Relaxed crystal structures

Ni2MnCl6 (C2/m), relaxed in r2SCAN+U+rVV10:
{"group": "C2/m", "cell": {"a": 6.127, "b": 10.614, "c": 6.131, "beta": 109.4}, "sites": [["Mn", "2a", 0, 0, 0], ["Ni", "4g", 0, 0.3333, 0], ["Cl", "4i", 0.7303, 0, 0.2349], ["Cl", "8j", 0.2515, 0.1737, 0.2338]]}

MnHfCl6 (R-3), relaxed in r2SCAN+U+rVV10:
{"group": "R-3", "cell": {"a": 6.196, "c": 17.089}, "sites": [["Hf", "3a", 0, 0, 0], ["Mn", "3b", 0, 0, 0.5], ["Cl", "18f", 0.3238, 0.3249, 0.0823]]}

K2MnCl4 (I4/mmm), relaxed in r2SCAN+U+rVV10:
{"group": "I4/mmm", "cell": {"a": 4.974, "c": 15.503}, "sites": [["K", "4e", 0, 0, 0.3597], ["Mn", "2a", 0, 0, 0], ["Cl", "4c", 0, 0.5, 0], ["Cl", "4e", 0, 0, 0.163]]}

K2MnCl4 (Cmce), relaxed in r2SCAN+U+rVV10:
{"group": "Cmce", "cell": {"a": 6.948, "b": 15.263, "c": 7.226}, "sites": [["K", "8f", 0, 0.1396, 0.4765], ["Mn", "4a", 0, 0, 0], ["Cl", "8e", 0.25, 0.4828, 0.25], ["Cl", "8f", 0, 0.1631, 0.0454]]}

MnIn2Cl4 (I4/mmm), relaxed in r2SCAN+U+rVV10:
{"group": "I4/mmm", "cell": {"a": 4.962, "c": 15.632}, "sites": [["In", "4e", 0, 0, 0.3558], ["Mn", "2a", 0, 0, 0], ["Cl", "4c", 0, 0.5, 0], ["Cl", "4e", 0, 0, 0.1618]]}

K2MnCl4 (Cmce), relaxed in r2SCAN+U+rVV10:
{"group": "Cmce", "cell": {"a": 15.737, "b": 6.98, "c": 6.98}, "sites": [["K", "8d", 0.356, 0, 0], ["Mn", "4a", 0, 0, 0], ["Cl", "8f", 0, 0.2789, 0.2211], ["Cl", "8d", 0.1618, 0, 0]]}

MnPdCl6 (R-3), relaxed in r2SCAN+U+rVV10:
{"group": "R-3", "cell": {"a": 6.006, "c": 16.513}, "sites": [["Pd", "3a", 0, 0, 0], ["Mn", "3b", 0, 0, 0.5], ["Cl", "18f", 0.3231, 0.316, 0.0814]]}

MnPdCl6 (R-3), relaxed in r2SCAN+U:
{"group": "R-3", "cell": {"a": 6.088, "c": 16.555}, "sites": [["Pd", "3a", 0, 0, 0], ["Mn", "3b", 0, 0, 0.5], ["Cl", "18f", 0.3169, 0.3153, 0.0815]]}

MnPdCl6 (P-31c), relaxed in r2SCAN+U+rVV10:
{"group": "P-31c", "cell": {"a": 6.186, "c": 11.285}, "sites": [["Mn", "2a", 0, 0, 0.25], ["Pd", "2c", "1/3", "2/3", 0.25], ["Cl", "12i", 0.3272, 0.3572, 0.3705]]}

MnPdCl6 (P-31m), relaxed in r2SCAN+U+rVV10:
{"group": "P-31m", "cell": {"a": 6.071, "c": 6.16}, "sites": [["Pd", "1a", 0, 0, 0], ["Mn", "1b", 0, 0, 0.5], ["Cl", "6k", 0.3089, 0, 0.2268]]}

K2MnCl4 (P21/m), relaxed in r2SCAN+U+rVV10:
{"group": "P2_1/m", "cell": {"a": 7.096, "b": 6.98, "c": 8.558, "beta": 108.66}, "sites": [["K", "2e", 0.7655, 0.25, 0.5647], ["K", "2e", 0.7113, 0.25, 0.0545], ["Mn", "2e", 0.2643, 0.25, 0.1995], ["Cl", "2e", 0.072, 0.25, 0.3767], ["Cl", "2e", 0.0771, 0.25, 0.9173], ["Cl", "4f", 0.4962, 0.9956, 0.2594]]}

K2MnCl4 (Fd-3m), relaxed in r2SCAN+U+rVV10:
{"group": "Fd-3m", "origin": 2, "cell": {"a": 11.874}, "sites": [["Mn", "8a", 0.125, 0.125, 0.125], ["K", "16d", 0.5, 0.5, 0.5], ["Cl", "32e", 0.2411, 0.2411, 0.2411]]}
